Relaxed structures: amorphous SiO2/HfO2 with an oxide layer of 50% Eu and 50% Sr

Each slab has the added oxide between SiO2 below and HfO2 above. Learned potentials melted, quenched and relaxed it. DFT then relaxed only its middle, for up to 12 steps.

A slab (Eu4Hf24O106Si24Sr4), relaxed in r2SCAN:
162
Lattice="10.5 0 0 0 10.5 0 0 0 29" pbc="T T F"
O 6.786 10.088 5.122
O 9.535 0.22 5.328
O 4.285 0.281 5.316
O 1.712 0.873 5.251
O 4.627 8.132 5.382
O 4.343 5.45 5.629
O 7.779 2.079 5.682
O 3.583 2.873 5.674
O 2.183 6.984 5.697
Si 5.308 9.598 5.733
Si 8.001 0.454 5.86
Si 3.167 1.306 5.883
O 9.868 6.897 6.007
Si 0.483 0.132 6.062
Si 3.774 6.914 6.093
O 8.024 4.979 6.273
O 0.832 9.074 6.336
Si 4.42 4.039 6.457
Si 0.841 7.464 6.485
Si 7.532 3.424 6.606
O 5.934 3.531 6.664
Si 8.569 6.41 6.896
O 7.524 7.674 7.138
O 5.565 9.463 7.33
O 7.997 10.326 7.389
O 0.487 0.898 7.509
O 3.092 1.121 7.488
O 3.866 6.94 7.738
Si 7.041 9.083 7.892
O 8.294 2.97 7.957
O 3.903 4.361 7.971
O 1.005 6.893 8.009
O 9.058 6.115 8.406
Si 1.804 0.98 8.454
Si 3.947 5.738 8.844
Si 10.343 6.745 9.127
O 2.103 10.036 9.15
O 7.305 8.966 9.467
O 1.571 2.106 9.573
Si 8.145 2.649 9.595
O 10.196 8.284 9.644
O 7.867 1.034 9.68
O 2.698 5.695 9.904
O 5.23 5.956 9.861
O 6.73 3.148 10.31
O 9.333 3.116 10.541
O 10.474 5.833 10.455
Si 7.75 10.183 10.478
Si 2.696 9.911 10.628
O 4.033 9.013 10.734
Si 10.342 8.913 11.118
O 3.045 0.886 11.241
Si 1.894 2.086 11.179
O 9.176 10.005 11.258
O 2.3 3.62 11.526
Si 2.614 5.195 11.451
Si 5.401 6.02 11.501
O 1.4 9.322 11.481
O 6.538 10.067 11.546
Si 5.258 9.111 11.836
Si 6.494 3.246 11.925
Si 10.455 6.232 12.024
O 5.725 7.552 12.01
O 6.405 4.904 12.104
O 0.811 1.583 12.235
O 4.001 5.543 12.177
O 10.022 7.77 12.212
O 5.153 2.366 12.36
O 1.571 6.087 12.355
Eu 9.794 3.119 12.758
O 7.624 2.696 12.941
O 4.575 10.009 13.023
O 9.726 5.345 13.109
Si 4.853 1.133 13.439
Sr 1.937 10.195 13.906
O 3.541 1.501 14.289
O 6.057 1.056 14.494
O 1.695 3.894 14.525
Eu 1.282 6.205 14.902
O 9.232 3.014 15.043
Eu 3.953 3.816 15.139
O 9.747 7.799 15.14
O 2.341 8.252 15.205
Hf 7.386 2.341 15.295
O 6.272 3.916 15.275
Sr 8.323 5.713 15.445
O 3.475 5.901 15.37
O 0.427 0.375 15.633
Hf 9.492 9.568 15.913
O 8.022 0.448 16.081
Eu 0.748 2.714 16.072
O 5.553 8.37 16.274
O 0.176 5.097 16.534
Hf 3.73 7.573 16.475
Sr 4.759 0.472 16.612
O 3.301 2.67 16.964
O 6.885 2.24 17.519
O 7.764 6.397 17.659
O 4.953 6.434 17.849
O 3.399 9.339 17.8
O 9.02 9.297 17.78
O 2.446 6.495 17.866
Hf 6.394 7.803 18.121
Hf 7.857 0.452 18.217
O 1.11 3.156 18.256
Hf 0.862 5.358 18.382
O 6.144 9.867 18.434
O 9.662 1.182 18.827
Hf 3.097 2.778 18.98
O 10.348 6.936 18.959
O 4.528 1.347 19.212
O 4.61 4.115 19.212
Sr 0.471 9.324 19.292
Hf 6.215 2.908 19.37
O 9.886 4.436 19.535
Hf 8.597 6.136 19.46
Hf 3.74 6.314 19.455
Hf 4.214 9.653 19.554
O 5.075 7.904 19.775
Hf 10.493 2.567 19.854
O 7.307 4.483 19.945
O 2.256 4.691 19.906
O 7.622 7.818 19.9
O 1.816 1.327 19.961
O 7.274 1.288 19.982
O 2.548 8.115 20.023
O 3.608 2.81 21.579
O 8.859 2.806 21.575
O 3.609 6.308 21.578
O 8.858 6.305 21.576
O 3.608 9.807 21.578
O 8.857 9.804 21.576
O 1.08 2.806 21.774
O 6.331 2.805 21.773
O 1.08 6.307 21.773
O 6.329 6.305 21.771
O 1.08 9.808 21.774
O 6.329 9.806 21.771
Hf 2.192 1.057 22.062
Hf 7.442 1.056 22.058
Hf 2.193 4.559 22.062
Hf 7.444 4.556 22.058
Hf 2.194 8.058 22.061
Hf 7.442 8.056 22.059
Hf 4.857 2.806 23.163
Hf 10.105 2.805 23.162
Hf 4.856 6.305 23.162
Hf 10.105 6.305 23.162
Hf 4.857 9.805 23.163
Hf 10.107 9.805 23.163
O 3.559 1.059 23.536
O 8.808 1.058 23.534
O 3.559 4.562 23.538
O 8.809 4.557 23.535
O 3.559 8.058 23.537
O 8.809 8.056 23.534
O 0.751 1.055 23.586
O 6.001 1.055 23.584
O 0.75 4.556 23.584
O 6.001 4.554 23.584
O 0.751 8.056 23.586
O 6.002 8.055 23.582

A slab (Eu4Hf24O106Si24Sr4), relaxed in r2SCAN:
162
Lattice="10.5 0 0 0 10.5 0 0 0 29" pbc="T T F"
O 10.209 9.089 5.265
O 5.078 9.391 5.33
O 7.659 10.104 5.255
O 9.969 1.146 5.353
O 5.818 1.536 5.37
O 4.571 6.675 5.446
O 2.568 8.235 5.465
O 1.618 2.688 5.616
Si 6.171 0 5.831
O 4.926 4.071 5.817
Si 9.177 10.267 5.786
O 2.42 5.132 5.857
Si 4.148 8.184 5.92
O 7.561 3.459 6.005
Si 1.2 8.951 5.979
O 1.77 10.483 5.991
Si 0.911 1.338 6.122
Si 6.017 2.934 6.209
Si 4.015 5.354 6.234
Si 1.333 4.062 6.45
O 10.188 4.301 6.457
Si 8.727 3.839 7.094
O 0.701 8.116 7.283
O 9.097 10.41 7.426
O 6.209 0.022 7.461
O 4.386 8.223 7.542
O 0.667 1.459 7.721
O 5.759 2.565 7.78
O 4.184 5.686 7.843
O 1.819 3.884 7.972
O 8.077 5.046 7.955
O 8.884 2.545 8.067
Si 9.695 1.157 8.311
Si 5.887 1.155 8.571
Si 4.749 7.035 8.603
O 6.361 6.863 8.813
Si 0.97 7.788 8.818
O 1.362 6.247 8.951
Si 7.479 5.788 9.244
O 2.25 8.678 9.343
Si 1.654 4.692 9.363
O 4.553 0.751 9.471
O 6.99 1.395 9.742
O 9.825 0.795 9.845
O 10.38 8.281 9.862
O 8.563 6.648 10.019
O 0.243 4.216 10.071
O 4.208 7.185 10.117
O 2.853 4.485 10.378
O 6.937 4.787 10.4
Si 3.027 8.175 10.655
O 8.255 9.319 10.732
Si 9.134 7.919 10.797
Si 4.258 0.422 11.054
Si 9.282 0.067 11.177
O 3.885 9.362 11.348
Si 6.888 1.482 11.368
Si 0.088 4.131 11.679
O 5.734 0.428 11.809
O 3.216 1.352 11.804
O 2.09 7.548 11.778
O 8.328 1.138 11.946
Si 7.421 4.265 11.864
O 6.459 2.93 11.972
O 8.993 3.915 11.973
O 10.481 10.133 12.103
O 1.091 3.033 12.319
Eu 3.359 3.591 12.301
O 9.137 7.59 12.348
O 0.503 5.516 12.433
Sr 6.314 8.321 12.514
Si 1.678 6.528 12.99
O 6.988 5.249 13.064
Eu 1.269 0.933 13.343
O 2.965 5.615 13.348
O 7.839 9.542 13.771
O 0.984 7.347 14.207
Hf 9.489 8.361 14.233
O 3.963 2.905 14.432
Si 7.358 5.85 14.605
O 0.106 2.212 14.728
O 8.895 6.332 14.671
O 6.231 7.006 14.719
O 0.069 9.958 14.825
Sr 0.104 4.614 15.123
O 5.432 0.406 15.378
Sr 4.448 5.12 15.417
O 2.27 0.793 15.524
Hf 7.282 10.188 15.561
O 7.175 4.669 15.735
Hf 3.967 1.669 15.95
O 8.447 8.561 16.025
Hf 0.23 0.92 16.219
O 2.276 5.305 16.22
O 8.521 0.957 16.444
Sr 1.796 7.796 16.733
O 3.562 3.225 17.253
O 0.651 2.699 17.537
O 0.644 9.87 17.523
O 5.99 2.558 17.562
O 5.682 5.929 17.595
O 6.548 9.857 17.611
O 0.522 5.959 17.713
Eu 7.318 7.662 17.745
Hf 7.047 4.369 17.811
Hf 1.917 4.35 17.89
Hf 7.393 1.156 18.278
O 3.772 1 18.421
O 8.347 5.718 18.429
O 8.416 2.989 18.493
O 3.622 7.699 18.473
O 9.039 8.159 18.991
Hf 4.559 2.692 19.094
Eu 4.665 9.627 19.142
O 9.001 0.651 19.279
Hf 10.18 2.466 19.338
O 3.362 4.572 19.325
Hf 4.653 6.22 19.297
Hf 10.029 6.366 19.319
Hf 10.403 9.632 19.309
O 5.997 4.338 19.646
O 0.558 4.338 19.721
O 0.919 0.932 19.845
O 6.061 1.061 19.783
O 6.023 7.757 19.751
O 0.905 7.891 19.808
O 4.85 2.647 21.415
O 10.1 2.644 21.411
O 4.853 6.145 21.414
O 10.105 6.147 21.413
O 4.853 9.648 21.415
O 10.103 9.649 21.414
O 2.128 2.646 21.613
O 7.379 2.645 21.61
O 2.132 6.145 21.611
O 7.381 6.146 21.608
O 2.131 9.646 21.611
O 7.38 9.646 21.618
Hf 1.017 0.895 21.896
Hf 6.268 0.896 21.9
Hf 1.018 4.396 21.898
Hf 6.267 4.396 21.897
Hf 1.02 7.896 21.897
Hf 6.269 7.895 21.899
Hf 3.603 2.645 23.002
Hf 8.854 2.644 22.998
Hf 3.605 6.144 23.001
Hf 8.854 6.144 22.999
Hf 3.605 9.646 23
Hf 8.857 9.645 23.002
O 2.46 0.896 23.424
O 4.901 0.897 23.373
O 7.711 0.897 23.426
O 10.153 0.897 23.371
O 2.458 4.396 23.426
O 4.9 4.394 23.371
O 7.709 4.396 23.421
O 10.15 4.395 23.368
O 2.461 7.896 23.423
O 4.902 7.894 23.372
O 7.711 7.893 23.425
O 10.152 7.897 23.37

A slab (Eu4Hf24O106Si24Sr4), relaxed in r2SCAN:
162
Lattice="10.5 0 0 0 10.5 0 0 0 30" pbc="T T F"
O 7.376 3.233 5.325
O 6.539 0.26 5.733
Si 7.037 1.801 6.11
O 9.09 5.178 6.225
O 6.461 5.6 6.279
Si 7.638 4.477 6.366
O 8.537 1.467 6.638
O 4.227 7.091 6.739
O 10.352 9.984 6.694
O 5.668 2.308 6.85
O 6.605 8.215 6.797
O 0.634 2.072 6.918
Si 6.073 9.755 6.949
O 10.481 7.232 6.953
Si 5.798 6.813 7.108
O 4.453 9.65 7.086
Si 9.944 0.983 7.224
O 2.06 8.692 7.22
O 3.15 3.108 7.315
O 0.946 4.693 7.327
Si 10.15 5.696 7.35
Si 0.469 8.68 7.47
Si 3.575 8.362 7.556
Si 1.544 3.213 7.656
O 7.687 3.846 7.864
Si 4.573 2.698 7.976
O 6.627 10.364 8.365
O 5.784 6.479 8.715
O 9.738 0.863 8.825
O 9.519 5.755 8.844
O 4.537 1.378 8.932
O 5.279 3.87 8.89
O 3.736 7.984 9.145
O 0.088 8.867 9.052
O 1.504 2.949 9.244
Si 6.876 3.673 9.248
Si 5.978 0.838 9.497
O 6.96 2.11 9.697
Si 4.706 6.933 9.902
Si 10.174 10.174 9.918
O 7.774 4.516 10.371
Si 9.104 5.564 10.381
O 4.176 5.557 10.637
Eu 2.285 1.69 10.686
O 0.902 0.144 10.8
O 5.594 0.172 10.896
O 8.431 6.944 10.913
O 9.025 9.622 10.975
O 10.486 5.2 11.232
O 4.717 7.708 11.384
O 2.408 3.795 11.942
Si 8.637 8.244 11.872
O 4.055 1.931 12.142
Si 3.992 6.351 12.119
Si 1.277 5.02 12.268
Si 5.34 0.87 12.387
O 2.344 6.27 12.383
O 6.602 1.81 12.688
O 7.416 8.827 12.725
O 9.822 2.256 12.769
O 9.779 7.757 12.918
Eu 8.447 0.557 13.186
Si 3.188 2.904 13.196
O 4.994 6.11 13.333
O 4.911 10.283 13.43
O 1.868 2.039 13.586
Sr 6.501 4.064 13.575
O 0.648 4.418 13.651
Si 0.375 2.775 13.851
Eu 5.622 8.411 14.184
O 4.143 3.518 14.269
O 10.003 9.872 14.414
Si 9.913 8.242 14.5
O 0.828 7.606 14.993
O 7.597 0.48 15.175
O 3.613 8.14 15.208
O 10.487 2.398 15.351
O 8.636 7.746 15.402
O 7.302 3.16 15.636
Si 2.074 8.302 15.796
O 1.754 9.866 15.99
Hf 0.086 0.474 16.209
Si 7.411 1.639 16.297
O 6.012 8.801 16.419
Sr 4.968 3.64 16.747
O 5.324 6.086 17.03
O 6.068 1.487 17.19
O 8.766 1.536 17.241
O 2.348 7.464 17.175
Hf 7.86 8.575 17.17
O 9.564 9.617 17.227
Sr 9.252 3.931 17.343
Hf 4.391 7.8 17.265
O 0.855 1.053 17.901
O 7.408 7.264 18.544
O 0.539 4.069 18.823
O 3.967 9.483 18.787
O 7.352 4.367 18.855
Sr 2.262 5.653 18.942
O 4.413 4.369 18.967
O 7.721 9.802 18.961
O 4.282 7.024 19.107
Hf 9.651 0.356 19.166
Eu 5.688 0.51 19.181
Hf 5.967 5.819 19.242
O 0.699 9.366 19.186
Hf 2.225 0.276 19.305
O 3.646 1.703 19.448
O 8.979 2.118 19.9
O 0.851 1.309 20.34
O 9.348 7.272 20.523
O 6.024 2.144 20.569
Hf 0.447 3.246 20.57
Hf 4.253 3.255 20.599
Hf 7.629 3.401 20.607
Hf 7.682 8.379 20.575
O 2.259 7.268 20.713
Hf 4.098 8.333 20.659
O 6.048 7.205 20.769
Hf 0.523 8.235 20.767
O 2.356 4.096 21.001
O 5.799 9.691 21.046
O 9.353 9.827 21.04
O 5.871 4.624 21.076
O 2.564 9.815 21.088
O 9.354 4.389 21.169
O 0.631 3.332 22.743
O 4.125 3.332 22.741
O 7.628 3.337 22.737
O 0.626 8.583 22.739
O 4.134 8.584 22.738
O 7.625 8.585 22.74
O 0.627 0.608 22.939
O 4.131 0.608 22.933
O 7.629 0.613 22.924
O 0.631 5.857 22.935
O 4.128 5.86 22.931
O 7.628 5.86 22.932
Hf 2.379 4.743 23.227
Hf 5.877 4.744 23.222
Hf 9.378 4.746 23.223
Hf 2.378 9.995 23.223
Hf 5.88 9.992 23.222
Hf 9.376 9.995 23.223
Hf 0.628 2.081 24.327
Hf 4.13 2.077 24.324
Hf 7.628 2.079 24.319
Hf 0.628 7.329 24.323
Hf 4.13 7.329 24.322
Hf 7.627 7.329 24.324
O 5.883 0.928 24.747
O 9.373 0.931 24.75
O 2.378 3.371 24.701
O 5.877 3.37 24.693
O 9.377 3.373 24.694
O 5.877 6.179 24.749
O 9.378 6.181 24.748
O 2.378 8.622 24.691
O 5.878 8.621 24.698
O 9.373 8.622 24.695
O 2.38 0.93 24.75
O 2.38 6.181 24.75

A slab (Eu4Hf24O106Si24Sr4), relaxed in r2SCAN:
162
Lattice="10.5 0 0 0 10.5 0 0 0 29" pbc="T T F"
O 6.931 1.698 5.142
O 6.355 4.455 5.371
O 7.755 9.486 5.366
O 8.863 3.273 5.491
O 6.727 7.056 5.641
O 9.401 7.14 5.729
Si 7.271 3.165 5.786
Si 6.895 0.259 5.943
O 5.298 10.439 5.945
O 0.881 2.665 5.979
Si 8.002 7.991 6.027
O 4.234 6.1 6.056
Si 5.842 5.8 6.186
O 1.516 6.285 6.194
O 3.029 1.208 6.563
Si 10.006 3.238 6.628
O 3.01 3.944 6.586
Si 10.464 6.344 6.735
Si 2.876 5.554 6.779
Si 2.219 2.569 6.897
Si 4.367 0.51 7.149
O 10.113 4.796 7.074
O 7.133 3.147 7.398
O 7.339 0.576 7.502
O 8.03 8.326 7.612
O 6.109 5.636 7.774
O 9.803 2.257 7.946
O 5.075 1.674 8.051
O 4.183 9.731 8.111
O 10.271 7.116 8.159
Si 6.678 1.872 8.269
O 2.779 5.827 8.379
O 1.797 2.549 8.477
Si 8.895 7.682 8.817
Si 0.345 2.156 9.151
Si 6.356 5.965 9.301
O 7.835 6.581 9.473
Si 3.444 6.593 9.661
O 5.059 6.863 9.68
O 2.876 8.104 9.675
Si 3.701 9.504 9.686
O 0.267 0.704 9.807
O 7.066 2.097 9.809
O 9.258 8.654 10.048
O 2.702 0.204 10.096
O 6.079 4.56 10.061
O 0.12 3.275 10.25
Si 6.938 3.424 10.825
O 3.088 5.615 10.942
O 4.822 9.597 10.902
Si 1.311 0.294 11.011
Sr 3.407 2.826 11.023
O 8.352 4.093 11.144
Si 9.944 8.512 11.541
Si 9.688 3.247 11.608
O 10.397 6.924 11.635
O 0.842 9.356 11.55
O 6.056 2.854 12.02
O 1.633 1.447 12.052
O 9.234 1.871 12.202
O 3.794 7.677 12.256
Sr 7.285 0.573 12.516
O 0.115 4.258 12.475
Si 3.375 6.153 12.514
Si 4.664 9.025 12.488
Si 0.276 5.817 12.739
O 8.987 9.037 12.712
O 4.593 5.427 13.227
O 1.855 5.997 13.211
O 6.066 8.943 13.224
O 3.657 2.916 13.311
O 3.654 9.955 13.414
Hf 5.394 3.495 13.993
O 9.83 6.128 14.033
Eu 1.969 1.924 14.374
O 7.537 4.354 14.487
O 6.143 1.66 14.565
O 2.897 7.8 14.865
Eu 8.528 8.728 14.933
Si 2.998 9.416 14.854
Si 8.564 5.493 14.975
O 1.736 10.329 15.167
O 7.629 6.803 15.26
O 0.758 3.393 15.424
Sr 5.198 6.815 15.39
O 4.844 4.359 15.68
Eu 1.254 6.576 15.671
O 10.425 8.305 15.845
O 3.71 1.939 15.972
O 4.153 9.602 16.049
Hf 5.378 0.811 16.17
O 9.419 5.19 16.337
O 7.057 9.874 16.314
O 2.255 5.067 17.069
Hf 3.75 3.656 17.262
Hf 0.339 3.846 17.267
Sr 7.252 4.057 17.304
O 5.708 2.216 17.566
O 9.241 2.719 17.719
O 2.12 7.651 17.713
O 1.91 2.675 17.88
O 5.46 7.661 17.853
Eu 0.386 9.163 17.891
O 8.784 8.139 17.977
O 5.143 4.811 18.122
Hf 3.724 8.91 18.134
Hf 7.027 9.117 18.259
O 5.203 10.295 18.391
O 2.411 10.291 18.555
O 0.115 5.527 18.813
O 10.493 0.459 19.047
O 7.54 0.321 19.172
O 7.387 5.6 19.204
Hf 1.818 1.498 19.436
Hf 5.69 1.502 19.447
Hf 9.031 1.741 19.428
Hf 5.379 6.264 19.428
Hf 1.898 6.44 19.418
Hf 8.966 6.728 19.429
O 3.799 2.282 19.748
O 3.498 5.447 19.779
O 7.208 2.757 19.911
O 0.295 7.9 19.889
O 3.73 7.986 19.885
O 0.246 2.787 19.996
O 7.167 8.018 19.968
O 1.974 1.529 21.549
O 5.477 1.53 21.549
O 8.972 1.523 21.546
O 1.968 6.778 21.547
O 5.475 6.78 21.544
O 8.978 6.773 21.545
O 8.974 4.049 21.741
O 1.975 4.054 21.738
O 5.474 4.056 21.735
O 1.974 9.304 21.738
O 5.474 9.306 21.736
O 8.976 9.3 21.738
Hf 0.225 2.935 22.03
Hf 3.724 2.939 22.03
Hf 7.223 2.936 22.031
Hf 0.224 8.184 22.031
Hf 3.723 8.19 22.027
Hf 7.223 8.187 22.026
Hf 1.975 0.271 23.131
Hf 5.475 0.272 23.129
Hf 8.974 0.27 23.129
Hf 1.974 5.522 23.129
Hf 5.474 5.523 23.126
Hf 8.974 5.521 23.129
O 0.222 1.561 23.501
O 3.724 1.563 23.501
O 7.225 1.563 23.505
O 0.221 6.811 23.506
O 3.723 6.814 23.497
O 7.224 6.814 23.497
O 0.225 4.37 23.556
O 3.725 4.373 23.555
O 7.221 4.373 23.556
O 0.225 9.62 23.557
O 3.725 9.622 23.557
O 7.223 9.621 23.552

A slab (Eu4Hf24O106Si24Sr4), relaxed in r2SCAN:
162
Lattice="10.5 0 0 0 10.5 0 0 0 30" pbc="T T F"
O 0.493 5.216 5.481
O 2.573 7.153 5.669
O 10.473 7.84 5.924
O 10.097 2.412 6.085
Si 1.056 6.641 6.106
O 5.292 7.533 6.189
O 3.752 9.564 6.221
O 7.954 8.522 6.334
Si 0.107 3.94 6.473
O 7.368 5.939 6.549
Si 3.743 7.962 6.521
O 5.491 1.182 6.687
Si 6.806 7.455 6.804
O 10.063 10.273 6.811
Si 9.496 8.738 6.876
O 2.925 1.389 6.96
Si 4.159 0.345 7.113
O 8.011 1.134 7.221
Si 9.605 1.288 7.193
O 1.523 3.655 7.177
O 6.892 3.44 7.341
O 9.396 4.462 7.411
Si 6.64 1.864 7.618
Si 7.82 4.749 7.574
O 1.114 6.364 7.699
Si 2.595 2.684 7.85
O 3.295 7.754 8.085
O 3.906 3.559 8.17
O 6.683 7.696 8.416
O 9.544 8.254 8.437
O 5.128 5.672 8.638
O 4.412 10.347 8.649
O 10.08 1.79 8.687
Si 2.109 6.927 8.831
O 7.615 5.301 9.092
O 6.284 1.548 9.184
O 2.072 2.208 9.287
Si 4.027 4.717 9.291
Si 6.416 6.373 9.301
O 2.723 5.639 9.584
O 1.393 8.014 9.776
Si 5.267 0.495 9.882
Si 0.504 2.428 9.899
Si 10.242 7.952 9.884
O 0.19 4.015 10.045
O 9.927 6.483 10.479
O 4.47 4.074 10.687
O 5.968 9.868 10.707
O 9.872 9.165 10.825
O 4.274 1.385 10.854
O 6.273 6.709 10.88
Si 10.419 5.094 11.242
O 0.362 1.664 11.282
Sr 1.747 10.256 11.263
Eu 7.785 9.153 11.565
Si 4.505 2.787 11.653
O 9.097 4.58 12.097
O 1.093 5.231 12.311
O 5.981 2.779 12.364
Si 5.845 6.728 12.474
O 4.291 7.134 12.678
O 3.477 2.917 12.884
O 6.78 7.894 13.078
O 6.043 5.296 13.252
O 7.789 10.354 13.293
O 0.566 9.904 13.383
O 3.091 10.47 13.486
Si 6.227 3.72 13.676
Si 9.008 4.65 13.71
Sr 9.76 1.372 13.79
O 7.785 3.617 14.13
Eu 1.957 4.407 14.213
O 8.735 6.163 14.196
O 2.361 8.076 14.213
Si 1.881 9.634 14.22
Si 3.793 7.325 14.26
Hf 3.79 1.566 14.494
O 10.186 4.017 14.585
O 1.843 2.094 14.718
Hf 6.707 9.481 14.698
O 5.352 3.189 14.933
O 3.588 5.871 14.936
O 5.331 0.393 15.011
O 4.978 8.106 15.063
Si 8.942 6.996 15.581
O 10.455 7.54 15.71
O 7.656 7.972 15.695
O 1.719 10.048 15.814
O 7.729 0.288 15.973
O 10.122 1.678 16.388
O 1.49 3.948 16.448
Sr 5.785 6.205 16.364
O 3.628 1.684 16.587
Hf 1.645 1.988 16.739
Eu 5.918 1.64 16.879
O 8.666 5.991 16.871
Eu 9.818 3.981 17.091
Hf 0.872 8.734 17.053
Hf 8.887 0.596 17.53
O 9.32 8.983 17.531
O 7.941 2.507 17.767
O 2.167 7.721 18.084
O 0.718 10.404 18.312
O 6.841 0.028 18.412
O 0.868 2.842 18.54
O 5.511 3.233 18.604
Hf 8.697 7.466 18.638
O 6.736 6.851 18.665
O 10.402 6.594 18.959
Hf 7.165 3.179 19.63
O 9.014 4.051 19.579
O 9.059 0.902 19.726
O 3.748 6.211 19.814
Hf 1.724 6.841 19.782
O 8.925 8.873 20.119
Hf 0.169 10.23 20.235
Hf 7.324 10.222 20.236
Hf 0.169 3.279 20.284
Sr 3.775 3.658 20.291
Hf 5.584 6.697 20.281
O 1.394 4.846 20.676
O 6.358 4.892 20.715
O 1.301 8.543 20.728
O 1.085 1.468 20.823
O 6.668 1.591 20.776
O 6.299 8.531 20.794
O 5.116 3.249 22.422
O 10.368 3.244 22.412
O 5.116 6.745 22.423
O 10.365 6.743 22.413
O 5.116 10.245 22.42
O 10.367 10.242 22.416
O 2.397 3.24 22.616
O 7.646 3.242 22.607
O 2.397 6.743 22.618
O 7.643 6.739 22.614
O 2.396 10.242 22.619
O 7.646 10.241 22.606
Hf 1.284 1.491 22.901
Hf 6.531 1.491 22.897
Hf 1.284 4.992 22.898
Hf 6.529 4.989 22.905
Hf 1.283 8.491 22.901
Hf 6.531 8.492 22.9
Hf 3.869 3.241 24.009
Hf 9.119 3.239 23.997
Hf 3.869 6.742 24.009
Hf 9.12 6.738 23.999
Hf 3.87 10.242 24.008
Hf 9.117 10.239 23.998
O 2.724 1.492 24.433
O 5.166 1.495 24.374
O 7.973 1.489 24.421
O 10.415 1.494 24.372
O 2.723 4.992 24.428
O 5.166 4.992 24.384
O 7.974 4.987 24.427
O 10.415 4.989 24.369
O 2.725 8.492 24.432
O 5.168 8.494 24.378
O 7.974 8.492 24.422
O 10.415 8.488 24.372

A slab (Eu4Hf24O106Si24Sr4), relaxed in r2SCAN:
162
Lattice="10.5 0 0 0 10.5 0 0 0 29" pbc="T T F"
O 1.396 0.926 5.13
O 4.021 1.155 5.171
O 2.792 8.955 5.177
O 6.609 2.054 5.325
O 0.823 3.657 5.435
Si 2.76 0.124 5.59
O 9.337 1.757 5.577
O 4.261 6.503 5.627
O 4.731 3.863 5.7
Si 0.438 2.083 5.82
Si 5.057 2.26 5.858
O 1.676 6.366 6.024
Si 2.963 7.455 6.007
O 9.622 5.495 6.236
Si 7.914 2.068 6.33
Si 0.707 5.04 6.374
Si 5.08 5.308 6.425
O 6.716 5.609 6.438
O 8.079 3.522 7.034
Si 8.201 5.135 7.007
O 2.84 0.066 7.209
O 0.707 1.94 7.402
O 7.493 1.018 7.521
O 5.08 1.998 7.471
O 3.342 8.028 7.484
O 5.368 9.921 7.784
O 1.086 4.467 7.886
O 4.499 5.243 7.954
Si 3.788 9.513 7.978
Si 6.01 0.874 8.2
O 8.447 5.785 8.464
Si 0.792 3.009 8.605
O 9.653 3.367 9.061
O 6.812 4.14 9.199
Si 5.446 5.053 9.308
Si 8.426 4.401 9.488
Sr 8.689 0.044 9.595
O 3.505 9.499 9.576
O 6.309 1.005 9.75
O 5.723 6.588 9.766
O 1.468 2.518 9.948
O 7.095 8.971 10.325
O 4.605 4.178 10.351
O 1.263 0.05 10.485
Si 6.366 7.644 10.822
Si 2.613 9.747 10.884
Si 0.759 1.511 11.09
O 8.518 4.507 11.081
O 9.695 1.436 11.207
O 7.525 6.781 11.588
O 2.052 8.391 11.576
O 2.556 4.764 11.667
O 3.54 0.163 11.911
Si 4.086 4.253 11.857
O 5.316 8.063 12.015
Sr 6.109 0.013 12.068
O 9.887 8.029 12.162
O 0.157 4.167 12.41
O 1.591 1.746 12.466
O 4.112 2.709 12.508
Si 9.069 4.402 12.59
Si 8.53 7.299 12.732
Si 0.949 8.02 12.709
O 4.876 5.248 12.829
Si 3.119 1.455 12.908
Si 1.506 4.901 12.858
O 1.254 6.477 13.215
O 9.002 5.873 13.38
O 8.338 3.441 13.619
O 7.587 8.137 13.742
Hf 5.526 7 13.814
O 1.05 8.893 14.033
O 2.15 4.101 14.121
O 3.307 1.028 14.435
O 7.063 0.209 14.589
O 6.444 5.745 14.917
O 3.821 6.643 14.959
Eu 8.621 1.803 15.081
O 0.471 2.19 15.096
Sr 4.483 4.221 15.228
Si 1.201 3.592 15.419
O 5.416 8.499 15.42
O 9.609 10.251 15.444
Eu 1.32 0.101 15.573
O 0.291 4.935 15.572
Eu 0.762 7.128 15.708
Hf 8 9.199 15.673
Eu 8.359 5.237 15.754
O 9.063 7.436 15.941
Si 4.086 7.8 16.09
O 2.697 8.681 16.113
Sr 5.236 0.621 16.205
O 6.218 2.939 16.335
O 2.386 3.282 16.499
O 9.004 3.26 16.619
O 7.54 10.145 17.439
O 4.156 7.33 17.637
O 1.206 7.063 17.805
O 1.112 9.984 17.808
O 4.352 4.73 17.986
O 7.731 4.985 18.03
O 4.008 10.034 17.989
Hf 6.098 3.567 18.227
Hf 2.563 8.576 18.335
O 0.743 4.283 18.411
Hf 9.338 3.413 18.522
Hf 2.709 3.47 18.507
O 4.588 2.239 18.574
O 9.86 1.562 18.79
O 7.484 2.331 19.024
Hf 7.846 0.364 19.325
O 2.245 1.771 19.418
Hf 0.778 6.044 19.544
O 9.558 7.064 19.485
Hf 0.715 0.388 19.568
Hf 4.147 0.597 19.606
Hf 4.446 6.15 19.557
O 6.124 7.205 19.575
Hf 7.815 6.192 19.705
O 2.651 7.176 19.817
O 6.026 10.337 20
O 9.394 4.631 20.142
O 2.658 4.678 20.079
O 5.996 4.664 20.065
O 2.505 9.804 20.085
O 9.475 9.913 20.096
O 0.771 0.617 21.717
O 4.281 0.617 21.72
O 7.77 0.617 21.72
O 0.775 5.868 21.717
O 4.279 5.866 21.718
O 7.773 5.867 21.718
O 0.775 3.337 21.907
O 4.277 3.336 21.909
O 7.779 3.337 21.91
O 0.771 8.588 21.921
O 4.274 8.587 21.918
O 7.769 8.586 21.919
Hf 2.527 4.451 22.195
Hf 6.027 4.454 22.195
Hf 9.526 4.452 22.197
Hf 2.522 9.699 22.202
Hf 6.022 9.704 22.207
Hf 9.519 9.7 22.204
Hf 0.773 1.864 23.301
Hf 4.275 1.865 23.302
Hf 7.775 1.866 23.304
Hf 0.771 7.111 23.307
Hf 4.273 7.112 23.307
Hf 7.769 7.111 23.308
O 2.523 0.565 23.674
O 6.023 0.569 23.683
O 9.52 0.566 23.676
O 2.524 3.007 23.72
O 6.026 3.011 23.722
O 9.527 3.009 23.726
O 2.522 5.812 23.673
O 6.024 5.814 23.677
O 9.523 5.814 23.675
O 2.523 8.255 23.73
O 6.02 8.258 23.736
O 9.519 8.255 23.731
